Relaxed structures: Fm-3m NaF(100) on Fm-3m HoN(100)

5 cells of NaF(100) on 4 of HoN(100), with [031] along [011]; the film is strained by −4.7% and −4.7% in the plane and +1.7% along its normal. The learned potential PET-MAD placed the film on the substrate, for up to three pairs of terminations. DFT then relaxed up to 6 Å on each side of the interface, with the rest of the substrate held and the rest of the film rigid, and the same atoms of each slab alone.

The interface (40 F, 40 Ho, 40 N and 40 Na atoms), relaxed in r2SCAN+rVV10:
160
Lattice="6.8509 0 0 0 6.8509 0 0 0 56" pbc="T T F"
Ho 1.713 1.711 7.36
Ho 5.138 1.711 7.36
N 3.421 3.423 7.402
N 6.847 3.423 7.402
Ho 1.713 5.136 7.36
Ho 5.138 5.136 7.36
N 3.421 6.848 7.402
N 6.847 6.848 7.402
N 1.709 1.713 9.736
N 5.134 1.713 9.736
N 1.709 5.138 9.736
N 5.134 5.138 9.736
Ho 0.002 0 9.755
Ho 3.428 0 9.755
Ho 0.002 3.425 9.755
Ho 3.428 3.425 9.755
N 0 0 12.224
N 3.425 0 12.224
Ho 1.713 1.713 12.224
Ho 5.138 1.713 12.224
N 0 3.425 12.224
N 3.425 3.425 12.224
Ho 1.713 5.138 12.224
Ho 5.138 5.138 12.224
Ho 0 0 14.646
Ho 3.425 0 14.646
N 1.713 1.713 14.646
N 5.138 1.713 14.646
Ho 0 3.425 14.646
Ho 3.425 3.425 14.646
N 1.713 5.138 14.646
N 5.138 5.138 14.646
N 0 0 17.068
N 3.425 0 17.068
Ho 1.713 1.713 17.068
Ho 5.138 1.713 17.068
N 0 3.425 17.068
N 3.425 3.425 17.068
Ho 1.713 5.138 17.068
Ho 5.138 5.138 17.068
Ho 0 0 19.49
Ho 3.425 0 19.49
N 1.713 1.713 19.49
N 5.138 1.713 19.49
Ho 0 3.425 19.49
Ho 3.425 3.425 19.49
N 1.713 5.138 19.49
N 5.138 5.138 19.49
N 0 0 21.912
N 3.425 0 21.912
Ho 1.713 1.713 21.912
Ho 5.138 1.713 21.912
N 0 3.425 21.912
N 3.425 3.425 21.912
Ho 1.713 5.138 21.912
Ho 5.138 5.138 21.912
Ho 0 0 24.334
Ho 3.425 0 24.334
N 1.713 1.713 24.334
N 5.138 1.713 24.334
Ho 0 3.425 24.334
Ho 3.425 3.425 24.334
N 1.713 5.138 24.334
N 5.138 5.138 24.334
N 6.848 -0.001 26.771
Ho 1.732 1.712 26.751
Ho 5.119 1.714 26.751
N 0.003 3.426 26.771
N 3.438 3.429 26.763
Ho 1.732 5.135 26.755
Ho 5.119 5.14 26.755
N 3.413 6.848 26.766
Ho 6.816 0.002 29.053
N 1.713 1.71 29.074
N 5.139 1.716 29.074
Ho 0.035 3.423 29.054
N 1.705 5.101 29.091
N 5.144 5.176 29.092
Ho 3.371 0 29.174
Ho 3.48 3.425 29.179
F 3.987 3.692 31.613
F 2.835 6.572 31.635
Na 1.971 4.524 31.836
Na 4.853 5.742 31.837
Na 3.409 1.709 32.193
Na 0.742 0.38 32.265
Na 6.077 3.032 32.258
F 6.837 5.131 32.282
F 5.48 0.948 32.356
F 1.338 2.467 32.354
F 3.41 1.707 34.518
F 2.058 4.486 34.546
Na 6.837 5.131 34.514
F 4.765 5.777 34.545
F 0.721 0.341 34.566
Na 5.479 0.974 34.561
Na 1.34 2.439 34.56
F 6.099 3.071 34.564
Na 4.064 3.758 34.606
Na 2.758 6.506 34.594
Na 0.674 0.336 36.885
F 5.465 1.016 36.891
Na 3.41 1.705 36.894
F 1.356 2.396 36.891
Na 6.147 3.075 36.885
F 4.087 3.757 36.903
Na 2.034 4.454 36.9
F 6.836 5.131 36.89
Na 4.787 5.809 36.899
F 2.734 6.504 36.9
F 0.67 0.335 39.225
Na 5.465 1.02 39.225
F 3.41 1.705 39.225
Na 1.355 2.39 39.225
F 6.151 3.075 39.225
Na 4.095 3.76 39.225
F 2.04 4.446 39.225
Na 6.836 5.131 39.225
F 4.78 5.816 39.225
Na 2.725 6.501 39.225
Na 0.67 0.335 41.537
F 5.465 1.02 41.537
Na 3.41 1.705 41.537
F 1.355 2.39 41.537
Na 6.151 3.075 41.537
F 4.095 3.76 41.537
Na 2.04 4.446 41.537
F 6.836 5.131 41.537
Na 4.78 5.816 41.537
F 2.725 6.501 41.537
F 0.67 0.335 43.848
Na 5.465 1.02 43.848
F 3.41 1.705 43.848
Na 1.355 2.39 43.848
F 6.151 3.075 43.848
Na 4.095 3.76 43.848
F 2.04 4.446 43.848
Na 6.836 5.131 43.848
F 4.78 5.816 43.848
Na 2.725 6.501 43.848
Na 0.676 0.339 46.179
F 5.473 1.025 46.169
Na 3.416 1.709 46.179
F 1.363 2.395 46.169
Na 6.157 3.079 46.179
F 4.103 3.765 46.169
Na 2.046 4.449 46.179
F 6.843 5.135 46.169
Na 4.787 5.82 46.179
F 2.733 6.506 46.169
F 0.672 0.335 48.533
Na 5.466 1.019 48.484
F 3.412 1.705 48.533
Na 1.356 2.389 48.484
F 6.152 3.075 48.533
Na 4.096 3.759 48.484
F 2.042 4.445 48.533
Na 6.837 5.129 48.484
F 4.782 5.815 48.533
Na 2.726 6.499 48.484

The strained slab of Fm-3m NaF(100) alone (40 F and 40 Na atoms), relaxed in r2SCAN+rVV10:
80
Lattice="6.8509 0 0 0 6.8509 0 0 0 30.24" pbc="T T F"
Na 0.666 0.326 6.989
F 5.462 1.011 6.973
Na 3.407 1.696 6.99
F 1.351 2.381 6.972
Na 6.147 3.066 6.987
F 4.092 3.751 6.973
Na 2.037 4.437 6.989
F 6.832 5.121 6.973
Na 4.777 5.806 6.989
F 2.721 6.492 6.974
F 0.666 0.326 9.316
Na 5.461 1.011 9.312
F 3.406 1.696 9.317
Na 1.351 2.381 9.308
F 6.146 3.066 9.316
Na 4.091 3.751 9.313
F 2.036 4.436 9.316
Na 6.832 5.121 9.311
F 4.776 5.807 9.317
Na 2.721 6.492 9.314
Na 0.665 0.327 11.644
F 5.46 1.012 11.646
Na 3.405 1.697 11.646
F 1.35 2.382 11.645
Na 6.146 3.067 11.645
F 4.091 3.752 11.646
Na 2.035 4.437 11.645
F 6.831 5.122 11.646
Na 4.776 5.807 11.645
F 2.72 6.492 11.646
F 0.665 0.327 13.975
Na 5.46 1.012 13.975
F 3.405 1.697 13.975
Na 1.35 2.382 13.975
F 6.145 3.067 13.975
Na 4.09 3.752 13.975
F 2.035 4.437 13.975
Na 6.83 5.122 13.975
F 4.775 5.807 13.975
Na 2.72 6.492 13.975
Na 0.665 0.327 16.287
F 5.46 1.012 16.287
Na 3.405 1.697 16.287
F 1.35 2.382 16.287
Na 6.145 3.067 16.287
F 4.09 3.752 16.287
Na 2.035 4.437 16.287
F 6.83 5.122 16.287
Na 4.775 5.807 16.287
F 2.72 6.492 16.287
F 0.665 0.327 18.598
Na 5.46 1.012 18.598
F 3.405 1.697 18.598
Na 1.35 2.382 18.598
F 6.145 3.067 18.598
Na 4.09 3.752 18.598
F 2.035 4.437 18.598
Na 6.83 5.122 18.598
F 4.775 5.807 18.598
Na 2.72 6.492 18.598
Na 0.671 0.33 20.929
F 5.468 1.016 20.919
Na 3.411 1.701 20.929
F 1.358 2.387 20.919
Na 6.152 3.071 20.929
F 4.098 3.757 20.919
Na 2.041 4.441 20.929
F 6.838 5.127 20.919
Na 4.782 5.811 20.929
F 2.728 6.497 20.919
Na 5.461 1.01 23.234
Na 1.351 2.38 23.234
Na 4.091 3.751 23.234
Na 6.832 5.121 23.234
Na 2.721 6.491 23.234
F 0.666 0.326 23.283
F 3.407 1.696 23.283
F 6.147 3.067 23.283
F 2.037 4.437 23.283
F 4.777 5.807 23.283
